Relaxed structures: Fm-3m TiC(100) on P42/mnm SnO2(100)

3 cells of TiC(100) on 2 of SnO2(100), with [011] along [001]; the film is strained by +4.8% and +3.6% in the plane and −1.7% along its normal. The learned potential PET-MAD placed the film on the substrate, for up to three pairs of terminations. DFT then relaxed up to 6 Å on each side of the interface, with the rest of the substrate held and the rest of the film rigid, and the same atoms of each slab alone.

The interface (18 C, 32 O, 16 Sn and 18 Ti atoms), relaxed in r2SCAN+rVV10:
84
Lattice="3.2048 0 0 0 9.5039 0 0 0 44.8" pbc="T T F"
O 3.204 1.725 6.969
O 3.204 6.477 6.969
Sn 1.601 2.321 8.004
Sn 1.601 7.073 8.004
O 0 3.425 8.863
O 0 8.177 8.863
O 1.601 0.973 9.521
O 1.601 5.725 9.521
Sn 3.203 0.005 10.405
Sn 3.203 4.757 10.405
O 1.601 3.822 11.313
O 1.601 8.574 11.313
O 0 1.451 11.864
O 0 6.203 11.864
Sn 1.602 2.376 12.777
Sn 1.602 7.128 12.777
O 0 3.3 13.701
O 0 8.052 13.701
O 1.602 0.923 14.23
O 1.602 5.676 14.23
Sn 0 0 15.153
Sn 0 4.752 15.153
O 1.602 3.828 16.077
O 1.602 8.58 16.077
O 0 1.452 16.606
O 0 6.204 16.606
Sn 1.602 2.376 17.529
Sn 1.602 7.128 17.529
O 0 3.3 18.453
O 0 8.052 18.453
O 1.602 0.923 18.982
O 1.602 5.676 18.982
Sn 0 0 19.905
Sn 0 4.752 19.905
O 1.605 3.834 20.761
O 1.603 8.553 20.855
O 3.195 1.479 21.298
O 0.01 6.14 21.455
Sn 1.605 2.417 22.197
Sn 1.609 7.095 22.361
O 0.023 3.39 23.044
O 3.202 8.035 23.27
O 1.484 0.933 23.582
O 1.687 5.722 24.006
Sn 3.088 0.143 24.591
Sn 0.122 4.555 24.738
O 1.745 3.351 25.265
O 1.086 7.791 26.172
C 0.216 4.844 27.133
Ti 1.825 3.063 27.221
Ti 1.905 0.043 27.339
C 0.304 1.6 27.269
Ti 1.818 6.251 27.339
C 0.363 7.953 27.303
Ti 0.255 1.59 29.405
C 1.866 3.158 29.363
Ti 0.237 4.695 29.381
C 1.86 6.279 29.361
Ti 0.319 7.909 29.361
C 1.912 9.491 29.374
C 0.28 1.572 31.497
Ti 1.858 3.138 31.507
C 0.271 4.738 31.478
Ti 1.867 6.311 31.488
C 0.292 7.898 31.493
Ti 1.881 9.465 31.496
Ti 0.274 1.562 33.619
C 1.879 3.142 33.626
Ti 0.274 4.73 33.619
C 1.879 6.31 33.626
Ti 0.274 7.898 33.619
C 1.879 9.478 33.626
C 0.273 1.558 35.746
Ti 1.878 3.146 35.736
C 0.273 4.726 35.746
Ti 1.878 6.314 35.736
C 0.273 7.894 35.746
Ti 1.878 9.482 35.736
Ti 0.275 1.56 37.783
Ti 0.275 4.728 37.783
Ti 0.275 7.896 37.783
C 1.878 3.142 37.872
C 1.878 6.31 37.872
C 1.878 9.478 37.872

The strained slab of Fm-3m TiC(100) alone (18 C and 18 Ti atoms), relaxed in r2SCAN+rVV10:
36
Lattice="3.2048 0 0 0 9.5039 0 0 0 24" pbc="T T F"
C 0.292 1.55 6.686
C 0.292 4.718 6.686
C 0.292 7.886 6.686
Ti 1.895 3.135 6.772
Ti 1.895 6.303 6.772
Ti 1.895 9.471 6.772
Ti 0.292 1.551 8.818
C 1.895 3.134 8.804
Ti 0.292 4.719 8.818
C 1.895 6.302 8.804
Ti 0.292 7.887 8.818
C 1.895 9.47 8.804
C 0.292 1.55 10.928
Ti 1.895 3.135 10.94
C 0.292 4.718 10.928
Ti 1.895 6.303 10.94
C 0.292 7.886 10.928
Ti 1.895 9.471 10.94
Ti 0.291 1.552 13.062
C 1.897 3.133 13.069
Ti 0.291 4.72 13.062
C 1.897 6.301 13.069
Ti 0.291 7.888 13.062
C 1.897 9.469 13.069
C 0.291 1.549 15.189
Ti 1.896 3.136 15.178
C 0.291 4.717 15.189
Ti 1.896 6.304 15.178
C 0.291 7.885 15.189
Ti 1.896 9.472 15.178
Ti 0.293 1.551 17.226
Ti 0.293 4.719 17.226
Ti 0.293 7.887 17.226
C 1.896 3.133 17.314
C 1.896 6.301 17.314
C 1.896 9.469 17.314
